Relaxed structures: I-42d CuAlSe2(101) on Fd-3m Si(100)

3 cells of CuAlSe2(101) on 7 of Si(100), with [010] along [001]; the film is strained by +2.7% and −2.6% in the plane and +0.4% along its normal. The learned potential PET-MAD placed the film on the substrate, for up to three pairs of terminations. DFT then relaxed up to 6 Å on each side of the interface, with the rest of the substrate held and the rest of the film rigid, and the same atoms of each slab alone.

The interface (30 Al, 30 Cu, 14 H, 60 Se and 119 Si atoms), relaxed in r2SCAN+rVV10:
253
Lattice="3.8403 3.8403 0 -15.3612 11.5209 0 0 0 61.44" pbc="T T F"
H -1.917 1.659 6.565
H -5.758 5.5 6.565
H -1.917 5.5 6.565
H -9.598 9.34 6.565
H -5.758 9.34 6.565
H -13.438 13.18 6.565
H -9.598 13.18 6.565
H -1.926 3.691 7.715
H 1.915 3.691 7.715
H -9.606 7.531 7.715
H -5.766 7.531 7.715
H -1.926 7.531 7.715
H -13.447 11.371 7.715
H -9.606 11.371 7.715
Si -1.92 2.223 7.938
Si 1.92 2.223 7.938
Si -5.761 6.063 7.938
Si -1.92 6.063 7.938
Si -9.601 9.904 7.938
Si -5.761 9.904 7.938
Si -9.601 13.744 7.938
Si -0.001 1.896 9.23
Si -3.842 5.736 9.23
Si -0.001 5.736 9.23
Si -11.522 9.576 9.23
Si -7.682 9.576 9.23
Si -3.842 9.576 9.23
Si -11.522 13.416 9.23
Si -3.84 3.818 10.586
Si 0 3.818 10.586
Si -7.68 7.658 10.586
Si -3.84 7.658 10.586
Si -11.521 11.498 10.586
Si -7.68 11.499 10.586
Si -11.521 15.339 10.586
Si -1.921 3.842 11.942
Si 1.92 3.842 11.942
Si -9.601 7.683 11.942
Si -5.761 7.683 11.942
Si -1.921 7.683 11.942
Si -13.441 11.523 11.942
Si -9.601 11.523 11.942
Si -1.92 1.92 13.297
Si 1.92 1.92 13.297
Si -5.76 5.76 13.297
Si -1.92 5.76 13.297
Si -9.601 9.601 13.297
Si -5.76 9.601 13.297
Si -9.601 13.441 13.297
Si 0 1.92 14.654
Si -7.681 5.76 14.654
Si -3.84 5.76 14.654
Si 0 5.76 14.654
Si -11.521 9.601 14.654
Si -7.681 9.601 14.654
Si -11.521 13.441 14.654
Si 0 0 16.012
Si -3.84 3.84 16.012
Si 0 3.84 16.012
Si -7.681 7.681 16.012
Si -3.84 7.681 16.012
Si -11.521 11.521 16.012
Si -7.681 11.521 16.012
Si -1.92 3.84 17.37
Si 1.92 3.84 17.37
Si -9.601 7.681 17.37
Si -5.76 7.681 17.37
Si -1.92 7.681 17.37
Si -13.441 11.521 17.37
Si -9.601 11.521 17.37
Si -1.92 1.92 18.728
Si 1.92 1.92 18.728
Si -5.76 5.76 18.728
Si -1.92 5.76 18.728
Si -9.601 9.601 18.728
Si -5.76 9.601 18.728
Si -9.601 13.441 18.728
Si 0 1.92 20.085
Si -7.681 5.76 20.085
Si -3.84 5.76 20.085
Si 0 5.76 20.085
Si -11.521 9.601 20.085
Si -7.681 9.601 20.085
Si -11.521 13.441 20.085
Si 0 0 21.443
Si -3.84 3.84 21.443
Si 0 3.84 21.443
Si -7.681 7.681 21.443
Si -3.84 7.681 21.443
Si -11.521 11.521 21.443
Si -7.681 11.521 21.443
Si -1.92 3.84 22.801
Si 1.92 3.84 22.801
Si -9.601 7.681 22.801
Si -5.76 7.681 22.801
Si -1.92 7.681 22.801
Si -13.441 11.521 22.801
Si -9.601 11.521 22.801
Si -1.92 1.92 24.159
Si 1.92 1.92 24.159
Si -5.76 5.76 24.159
Si -1.92 5.76 24.159
Si -9.601 9.601 24.159
Si -5.76 9.601 24.159
Si -9.601 13.441 24.159
Si -11.527 13.436 25.43
Si -7.689 5.781 25.526
Si -11.532 9.579 25.539
Si -7.681 9.607 25.465
Si -0.001 1.939 25.566
Si -3.828 5.708 25.55
Si 0.018 5.783 25.558
Si -3.84 7.67 26.834
Si -7.725 7.752 26.849
Si -11.56 11.572 26.793
Si -11.568 15.278 26.81
Si -7.714 11.457 26.877
Si -3.758 3.815 27.024
Si 0.059 3.892 26.958
Si -13.486 11.47 28.093
Si -5.79 7.664 28.167
Si -1.957 7.675 28.229
Si -9.644 7.785 28.222
Si -9.698 11.449 28.179
Si 1.999 3.798 28.32
Si -1.763 3.8 28.44
Si -8.942 13.408 29.211
Si 1.384 1.773 29.445
Si -5.388 9.636 29.355
Si -5.839 5.794 29.531
Si -10.431 9.617 29.543
Si -1.037 1.713 29.722
Si -2.143 5.949 29.831
Cu -10.084 11.8 30.605
Cu -1.863 3.643 30.796
Cu -7.682 6.023 30.939
Cu -4.067 5.677 31.055
Se -4.224 3.257 31.192
Se -12.477 12.898 31.252
Se -6.281 10.264 31.45
Cu 2.183 4.601 31.712
Cu -10.324 9.262 31.757
Se -0.105 3.89 32.524
Se -8.941 12.862 32.511
Se -6.274 6.469 32.748
Al -13.261 11.394 32.963
Al -6.803 8.751 33.236
Al -0.589 6.094 33.312
Se -0.218 0.183 33.65
Se -2.903 6.514 33.717
Se -9.11 9.187 33.801
Al -0.571 2.43 34.383
Al -9.557 11.485 34.391
Al -3.167 8.781 34.457
Se -11.883 11.797 34.941
Se -2.873 2.859 35.026
Se -5.421 9.302 35.092
Cu -3.285 5.162 35.65
Cu -9.688 7.757 35.646
Cu -12.227 14.113 35.582
Se 0.821 2.986 36.267
Se -5.579 5.546 36.267
Se -8.139 11.946 36.267
Cu 0.416 5.285 36.891
Cu -5.985 7.845 36.891
Cu -12.385 10.405 36.891
Se -1.882 5.699 37.528
Se -8.283 8.259 37.528
Se -10.843 14.659 37.528
Al 0.283 1.592 38.143
Al -2.277 7.993 38.143
Al -8.678 10.553 38.143
Se -2.012 1.988 38.766
Se -4.572 8.388 38.766
Se -10.973 10.949 38.766
Al -2.406 4.281 39.387
Al -8.807 6.841 39.387
Al -11.367 13.242 39.387
Se 1.701 2.111 40.004
Se -4.7 4.672 40.004
Se -7.26 11.072 40.004
Cu 1.294 4.411 40.639
Cu -5.106 6.972 40.639
Cu -11.507 9.532 40.639
Se -1.007 4.814 41.262
Se -7.407 7.374 41.262
Se -9.967 13.774 41.262
Cu -1.412 7.113 41.887
Cu -7.813 9.673 41.887
Cu -14.213 12.234 41.887
Se -1.15 1.126 42.524
Se -3.71 7.527 42.524
Se -10.111 10.087 42.524
Al -1.545 3.42 43.139
Al -7.946 5.98 43.139
Al -10.506 12.381 43.139
Se -3.84 3.816 43.761
Se -6.4 10.216 43.761
Se -12.801 12.777 43.761
Al 2.166 3.549 44.383
Al -4.234 6.109 44.383
Al -10.635 8.669 44.383
Se -0.127 3.94 45
Se -6.528 6.5 45
Se -9.088 12.9 45
Cu -0.534 6.239 45.635
Cu -6.934 8.8 45.635
Cu -13.335 11.36 45.635
Se -0.275 0.241 46.258
Se -2.835 6.642 46.258
Se -9.235 9.202 46.258
Cu -0.68 2.541 46.883
Cu -3.24 8.941 46.883
Cu -9.641 11.502 46.883
Se -2.978 2.954 47.519
Se -5.538 9.355 47.519
Se -11.939 11.915 47.519
Al -3.373 5.248 48.134
Al -9.774 7.809 48.134
Al -12.334 14.209 48.134
Se 0.732 3.084 48.757
Se -5.668 5.644 48.757
Se -8.229 12.045 48.757
Al 0.338 5.377 49.378
Al -6.062 7.937 49.378
Al -12.463 10.497 49.378
Se -1.947 5.761 49.98
Se -8.348 8.322 49.98
Se -10.908 14.722 49.98
Cu 0.137 1.637 50.647
Cu -2.423 8.038 50.647
Cu -8.823 10.598 50.647
Se -2.141 2.096 51.262
Se -4.701 8.497 51.262
Se -11.102 11.057 51.262
Cu -2.345 4.477 51.995
Cu -8.745 7.037 51.995
Cu -11.306 13.438 51.995
Se 1.677 2.233 52.383
Se -4.723 4.794 52.383
Se -7.284 11.194 52.383
Al 1.193 4.514 53.164
Al -5.208 7.074 53.164
Al -11.608 9.635 53.164
Al -1.883 6.923 53.654
Al -8.284 9.484 53.654
Al -14.684 12.044 53.654
Se -1.048 4.766 53.979
Se -7.448 7.326 53.979
Se -10.008 13.727 53.979
Se -1.153 1.097 54.915
Se -3.713 7.497 54.915
Se -10.114 10.058 54.915

The strained slab of I-42d CuAlSe2(101) alone (30 Al, 30 Cu and 60 Se atoms), relaxed in r2SCAN+rVV10:
120
Lattice="3.8403 3.8403 0 -15.3612 11.5209 0 0 0 38.4" pbc="T T F"
Se -4.128 3.499 7.228
Se -6.689 9.9 7.228
Se -13.089 12.46 7.228
Cu -2.015 3.706 7.942
Cu -4.575 10.107 7.942
Cu -10.976 12.666 7.941
Cu 2.4 2.842 8.551
Cu -3.999 5.402 8.551
Cu -10.401 7.962 8.551
Se 0.075 3.865 8.824
Se -6.326 6.425 8.824
Se -8.887 12.826 8.824
Al -0.409 6.222 9.307
Al -6.809 8.782 9.307
Al -13.21 11.342 9.307
Se -0.141 0.161 10.09
Se -2.701 6.561 10.09
Se -9.102 9.121 10.09
Al -0.604 2.465 10.668
Al -3.165 8.865 10.668
Al -9.565 11.425 10.668
Se -2.896 2.825 11.276
Se -5.456 9.225 11.276
Se -11.857 11.786 11.276
Cu -3.285 5.112 11.916
Cu -9.685 7.672 11.916
Cu -12.246 14.072 11.916
Se 0.821 2.956 12.535
Se -5.579 5.516 12.535
Se -8.14 11.917 12.535
Cu 0.416 5.255 13.16
Cu -5.985 7.816 13.16
Cu -12.385 10.376 13.16
Se -1.882 5.669 13.796
Se -8.283 8.229 13.796
Se -10.843 14.63 13.796
Al 0.283 1.562 14.411
Al -2.277 7.963 14.411
Al -8.678 10.523 14.411
Se -2.012 1.958 15.034
Se -4.572 8.359 15.034
Se -10.973 10.919 15.034
Al -2.406 4.251 15.655
Al -8.807 6.811 15.655
Al -11.367 13.212 15.655
Se 1.701 2.082 16.272
Se -4.7 4.642 16.272
Se -7.26 11.043 16.272
Cu 1.294 4.382 16.907
Cu -5.107 6.942 16.907
Cu -11.507 9.502 16.907
Se -1.007 4.784 17.53
Se -7.408 7.344 17.53
Se -9.968 13.745 17.53
Cu -1.413 7.084 18.155
Cu -7.813 9.644 18.155
Cu -14.213 12.204 18.155
Se -1.15 1.096 18.792
Se -3.71 7.497 18.792
Se -10.111 10.057 18.792
Al -1.545 3.39 19.407
Al -4.105 9.791 19.407
Al -10.506 12.351 19.407
Se -3.84 3.786 20.03
Se -6.401 10.187 20.03
Se -12.801 12.747 20.03
Al 2.166 3.519 20.651
Al -4.234 6.079 20.651
Al -10.635 8.64 20.651
Se -0.128 3.91 21.268
Se -6.528 6.47 21.268
Se -9.088 12.871 21.268
Cu -0.534 6.21 21.903
Cu -6.935 8.77 21.903
Cu -13.335 11.33 21.903
Se -0.275 0.212 22.526
Se -2.835 6.612 22.526
Se -9.236 9.172 22.526
Cu -0.68 2.511 23.151
Cu -3.241 8.912 23.151
Cu -9.641 11.472 23.151
Se -2.978 2.925 23.788
Se -5.538 9.325 23.788
Se -11.939 11.885 23.788
Al -3.373 5.219 24.402
Al -9.774 7.779 24.402
Al -12.334 14.179 24.402
Se 0.732 3.054 25.025
Se -5.668 5.614 25.025
Se -8.229 12.015 25.025
Al 0.338 5.347 25.646
Al -6.062 7.907 25.646
Al -12.463 10.468 25.646
Se -1.947 5.732 26.249
Se -8.348 8.292 26.249
Se -10.908 14.692 26.249
Cu 0.137 1.608 26.915
Cu -2.423 8.008 26.915
Cu -8.824 10.568 26.915
Se -2.142 2.066 27.53
Se -4.702 8.467 27.53
Se -11.102 11.027 27.53
Cu -2.345 4.447 28.264
Cu -8.746 7.007 28.264
Cu -11.306 13.408 28.264
Se 1.677 2.204 28.652
Se -4.723 4.764 28.652
Se -7.284 11.164 28.652
Al 1.192 4.485 29.432
Al -5.208 7.045 29.432
Al -11.608 9.605 29.432
Al -1.884 6.894 29.922
Al -8.284 9.454 29.922
Al -14.685 12.014 29.922
Se -1.048 4.737 30.247
Se -7.448 7.297 30.247
Se -10.008 13.697 30.247
Se -1.153 1.067 31.183
Se -3.714 7.468 31.183
Se -10.114 10.028 31.183

The interface (30 Al, 30 Cu, 14 H, 60 Se and 119 Si atoms), relaxed in r2SCAN+rVV10:
253
Lattice="3.8403 3.8403 0 -15.3612 11.5209 0 0 0 64" pbc="T T F"
H -1.917 1.659 7.75
H -5.758 5.5 7.75
H -1.917 5.5 7.75
H -9.598 9.34 7.75
H -5.758 9.34 7.75
H -13.438 13.18 7.75
H -9.598 13.18 7.75
H -1.926 3.691 8.9
H 1.915 3.691 8.9
H -9.606 7.531 8.9
H -5.766 7.531 8.9
H -1.926 7.531 8.9
H -13.447 11.371 8.9
H -9.606 11.371 8.9
Si -1.92 2.223 9.124
Si 1.92 2.223 9.124
Si -5.761 6.063 9.124
Si -1.92 6.063 9.124
Si -9.601 9.904 9.124
Si -5.761 9.904 9.124
Si -9.601 13.744 9.124
Si -0.001 1.896 10.415
Si -3.842 5.736 10.415
Si -0.001 5.736 10.415
Si -11.522 9.576 10.415
Si -7.682 9.576 10.415
Si -3.842 9.576 10.415
Si -11.522 13.416 10.415
Si -3.84 3.818 11.771
Si 0 3.818 11.771
Si -7.68 7.658 11.771
Si -3.84 7.658 11.771
Si -11.521 11.498 11.771
Si -7.68 11.499 11.771
Si -11.521 15.339 11.771
Si -1.921 3.842 13.127
Si 1.92 3.842 13.127
Si -9.601 7.683 13.127
Si -5.761 7.683 13.127
Si -1.921 7.683 13.127
Si -13.441 11.523 13.127
Si -9.601 11.523 13.127
Si -1.92 1.92 14.482
Si 1.92 1.92 14.482
Si -5.76 5.76 14.482
Si -1.92 5.76 14.482
Si -9.601 9.601 14.482
Si -5.76 9.601 14.482
Si -9.601 13.441 14.482
Si 0 1.92 15.84
Si -7.681 5.76 15.84
Si -3.84 5.76 15.84
Si 0 5.76 15.84
Si -11.521 9.601 15.84
Si -7.681 9.601 15.84
Si -11.521 13.441 15.84
Si 0 0 17.198
Si -3.84 3.84 17.198
Si 0 3.84 17.198
Si -7.681 7.681 17.198
Si -3.84 7.681 17.198
Si -11.521 11.521 17.198
Si -7.681 11.521 17.198
Si -1.92 3.84 18.555
Si 1.92 3.84 18.555
Si -9.601 7.681 18.555
Si -5.76 7.681 18.555
Si -1.92 7.681 18.555
Si -13.441 11.521 18.555
Si -9.601 11.521 18.555
Si -1.92 1.92 19.913
Si 1.92 1.92 19.913
Si -5.76 5.76 19.913
Si -1.92 5.76 19.913
Si -9.601 9.601 19.913
Si -5.76 9.601 19.913
Si -9.601 13.441 19.913
Si 0 1.92 21.271
Si -7.681 5.76 21.271
Si -3.84 5.76 21.271
Si 0 5.76 21.271
Si -11.521 9.601 21.271
Si -7.681 9.601 21.271
Si -11.521 13.441 21.271
Si 0 0 22.629
Si -3.84 3.84 22.629
Si 0 3.84 22.629
Si -7.681 7.681 22.629
Si -3.84 7.681 22.629
Si -11.521 11.521 22.629
Si -7.681 11.521 22.629
Si -1.92 3.84 23.986
Si 1.92 3.84 23.986
Si -9.601 7.681 23.986
Si -5.76 7.681 23.986
Si -1.92 7.681 23.986
Si -13.441 11.521 23.986
Si -9.601 11.521 23.986
Si -1.92 1.92 25.344
Si 1.92 1.92 25.344
Si -5.76 5.76 25.344
Si -1.92 5.76 25.344
Si -9.601 9.601 25.344
Si -5.76 9.601 25.344
Si -9.601 13.441 25.344
Si -0.006 1.947 26.61
Si -3.843 5.715 26.641
Si 0.005 5.747 26.746
Si -11.517 9.529 26.705
Si -7.678 9.643 26.746
Si -11.523 13.471 26.701
Si -7.681 5.764 26.77
Si 0.04 0.117 27.986
Si 0.007 3.756 28.047
Si -3.853 7.554 28.027
Si -11.568 11.484 27.952
Si -3.816 3.874 28.078
Si -7.722 7.746 28.134
Si -7.62 11.52 28.223
Si 1.976 3.85 29.314
Si -9.716 11.57 29.32
Si -1.934 7.589 29.392
Si -5.745 7.671 29.412
Si -13.439 11.584 29.379
Si -1.893 3.805 29.468
Si -9.514 7.736 29.732
Si -6.445 5.664 30.531
Si -1.117 5.705 30.636
Si 1.323 5.705 30.62
Si -12.638 13.507 30.567
Si -10.102 13.495 30.608
Si -5.033 9.453 30.875
Si -9.925 9.883 30.948
Se -8.029 10.928 32.165
Se 1.14 2.44 32.341
Se -4.984 5.612 32.373
Al -12.124 9.598 32.363
Al 1.163 4.86 32.865
Al -5.548 8.044 32.926
Se -1.315 5.46 33.131
Se -7.857 7.707 33.469
Se -10.396 14.124 33.654
Al -1.806 7.755 34.017
Al -8.474 9.867 34.246
Al 0.869 0.965 34.259
Se -10.779 10.256 34.593
Se -1.442 1.579 34.793
Se -4.038 7.973 34.81
Cu -1.934 3.881 35.211
Cu -8.396 6.409 35.391
Cu -10.91 12.533 35.361
Se -4.21 4.213 35.912
Se -6.886 10.575 35.949
Se -13.145 13.221 36.061
Cu 1.737 3.983 36.616
Cu -4.647 6.48 36.603
Cu -11.081 9.047 36.623
Se -0.569 4.369 37.168
Se -6.933 6.907 37.237
Se -9.537 13.286 37.234
Al -0.928 6.639 37.842
Al -7.328 9.199 37.842
Al -13.729 11.759 37.842
Se -0.663 0.634 38.465
Se -3.223 7.035 38.465
Se -9.623 9.595 38.465
Al -1.057 2.927 39.086
Al -3.617 9.328 39.086
Al -10.017 11.888 39.086
Se -3.35 3.318 39.703
Se -5.911 9.718 39.703
Se -12.311 12.278 39.703
Cu 2.643 3.058 40.338
Cu -3.757 5.618 40.338
Cu -10.158 8.178 40.338
Se 0.343 3.46 40.961
Se -6.058 6.02 40.961
Se -8.618 12.421 40.961
Cu -0.063 5.759 41.586
Cu -6.464 8.319 41.586
Cu -12.864 10.88 41.586
Se -2.361 6.173 42.223
Se -8.761 8.733 42.223
Se -11.322 15.133 42.223
Al -0.196 2.066 42.838
Al -2.756 8.467 42.838
Al -9.156 11.027 42.838
Se -2.491 2.462 43.461
Se -5.051 8.863 43.461
Se -11.451 11.423 43.461
Al -2.885 4.755 44.082
Al -9.285 7.315 44.082
Al -11.845 13.716 44.082
Se 1.222 2.586 44.699
Se -5.178 5.146 44.699
Se -7.739 11.546 44.699
Cu 0.815 4.886 45.334
Cu -5.585 7.446 45.334
Cu -11.986 10.006 45.334
Se -1.486 5.288 45.957
Se -7.886 7.848 45.957
Se -10.446 14.249 45.957
Cu 0.669 1.187 46.582
Cu -1.891 7.587 46.582
Cu -8.292 10.148 46.582
Se -1.629 1.6 47.218
Se -4.189 8.001 47.218
Se -10.589 10.561 47.218
Al -2.024 3.894 47.833
Al -8.424 6.455 47.833
Al -10.985 12.855 47.833
Se -4.319 4.29 48.456
Se -6.879 10.691 48.456
Se -13.28 13.251 48.456
Al 1.688 4.023 49.077
Al -4.713 6.583 49.077
Al -11.113 9.143 49.077
Se -0.606 4.414 49.694
Se -7.006 6.974 49.694
Se -9.567 13.374 49.694
Cu -1.013 6.714 50.33
Cu -7.413 9.274 50.33
Cu -13.814 11.834 50.33
Se -0.753 0.716 50.953
Se -3.314 7.116 50.953
Se -9.714 9.676 50.953
Cu -1.159 3.004 51.575
Cu -3.72 9.405 51.575
Cu -10.12 11.965 51.575
Se -3.445 3.403 52.212
Se -6.005 9.804 52.212
Se -12.406 12.364 52.212
Al 2.596 3.132 52.825
Al -3.805 5.692 52.825
Al -10.205 8.252 52.825
Se 0.291 3.586 53.4
Se -6.109 6.146 53.4
Se -8.669 12.547 53.4
Al -0.055 5.883 54.184
Al -6.456 8.443 54.184
Al -12.856 11.004 54.184
Se -2.412 6.39 54.653
Se -8.812 8.95 54.653
Se -15.213 11.51 54.653
Cu -0.899 2.287 54.936
Cu -3.46 8.688 54.936
Cu -9.86 11.248 54.936
Cu -2.569 4.282 55.479
Cu -8.969 6.842 55.479
Cu -11.53 13.243 55.479
Se -2.79 2.19 56.269
Se -5.35 8.591 56.269
Se -11.751 11.151 56.269

The strained slab of I-42d CuAlSe2(101) alone (30 Al, 30 Cu and 60 Se atoms), relaxed in r2SCAN+rVV10:
120
Lattice="3.8403 3.8403 0 -15.3612 11.5209 0 0 0 38.4" pbc="T T F"
Se 1.185 2.575 7.209
Se -5.216 5.135 7.208
Se -7.776 11.536 7.208
Se -1.544 5.239 8.155
Se -7.945 7.799 8.155
Se -10.505 14.199 8.155
Al 0.611 4.394 8.486
Al -5.789 6.954 8.486
Al -12.19 9.515 8.486
Al 0.768 1.077 8.957
Al -1.792 7.478 8.957
Al -8.192 10.038 8.957
Se -1.511 1.567 9.735
Se -4.071 7.967 9.735
Se -10.472 10.527 9.735
Cu -1.855 3.936 10.132
Cu -8.255 6.496 10.132
Cu -10.816 12.897 10.132
Se -4.221 4.151 10.864
Se -6.781 10.551 10.864
Se -13.182 13.111 10.864
Cu 1.748 3.881 11.485
Cu -4.653 6.441 11.485
Cu -11.053 9.001 11.485
Se -0.546 4.332 12.141
Se -6.946 6.893 12.141
Se -9.507 13.293 12.141
Al -0.93 6.62 12.755
Al -7.33 9.18 12.755
Al -13.731 11.74 12.755
Se -0.665 0.615 13.378
Se -3.225 7.016 13.378
Se -9.625 9.576 13.378
Al -1.059 2.908 13.999
Al -3.619 9.309 13.999
Al -10.019 11.869 13.999
Se -3.352 3.299 14.616
Se -5.912 9.699 14.616
Se -12.313 12.26 14.616
Cu 2.642 3.039 15.252
Cu -3.759 5.599 15.252
Cu -10.159 8.159 15.252
Se 0.341 3.441 15.874
Se -6.06 6.001 15.874
Se -8.62 12.402 15.874
Cu -0.065 5.74 16.499
Cu -6.465 8.301 16.499
Cu -12.866 10.861 16.499
Se -2.363 6.154 17.136
Se -8.763 8.714 17.136
Se -11.323 15.114 17.136
Al -0.198 2.047 17.751
Al -2.758 8.448 17.751
Al -9.158 11.008 17.751
Se -2.493 2.443 18.374
Se -5.053 8.844 18.374
Se -11.453 11.404 18.374
Al -2.887 4.736 18.995
Al -9.287 7.297 18.995
Al -11.847 13.697 18.995
Se 1.22 2.567 19.612
Se -5.18 5.127 19.612
Se -7.74 11.527 19.612
Cu 0.813 4.867 20.247
Cu -5.587 7.427 20.247
Cu -11.988 9.987 20.247
Se -1.487 5.269 20.87
Se -7.888 7.829 20.87
Se -10.448 14.23 20.87
Cu 0.667 1.168 21.495
Cu -1.893 7.569 21.495
Cu -8.293 10.129 21.495
Se -1.631 1.581 22.132
Se -4.191 7.982 22.132
Se -10.591 10.542 22.132
Al -2.026 3.876 22.747
Al -8.426 6.436 22.747
Al -10.986 12.836 22.747
Se -4.321 4.271 23.369
Se -6.881 10.672 23.369
Se -13.281 13.232 23.369
Al 1.686 4.004 23.991
Al -4.715 6.564 23.991
Al -11.115 9.125 23.991
Se -0.608 4.395 24.608
Se -7.008 6.955 24.608
Se -9.569 13.356 24.608
Cu -1.015 6.695 25.243
Cu -7.415 9.255 25.243
Cu -13.816 11.815 25.243
Se -0.755 0.697 25.866
Se -3.315 7.097 25.866
Se -9.716 9.657 25.866
Cu -1.161 2.985 26.488
Cu -3.721 9.386 26.488
Cu -10.122 11.946 26.488
Se -3.447 3.384 27.125
Se -6.007 9.785 27.125
Se -12.407 12.345 27.125
Al 2.594 3.113 27.739
Al -3.806 5.673 27.739
Al -10.207 8.233 27.739
Se 0.289 3.567 28.313
Se -6.111 6.127 28.313
Se -8.671 12.528 28.313
Al -0.057 5.864 29.097
Al -6.458 8.425 29.097
Al -12.858 10.985 29.097
Se -2.413 6.371 29.566
Se -8.814 8.931 29.566
Se -15.214 11.491 29.566
Cu -0.901 2.268 29.849
Cu -3.461 8.669 29.849
Cu -9.862 11.229 29.849
Cu -2.571 4.263 30.392
Cu -8.971 6.823 30.392
Cu -11.531 13.224 30.392
Se -2.792 2.171 31.182
Se -5.352 8.572 31.182
Se -11.753 11.132 31.182
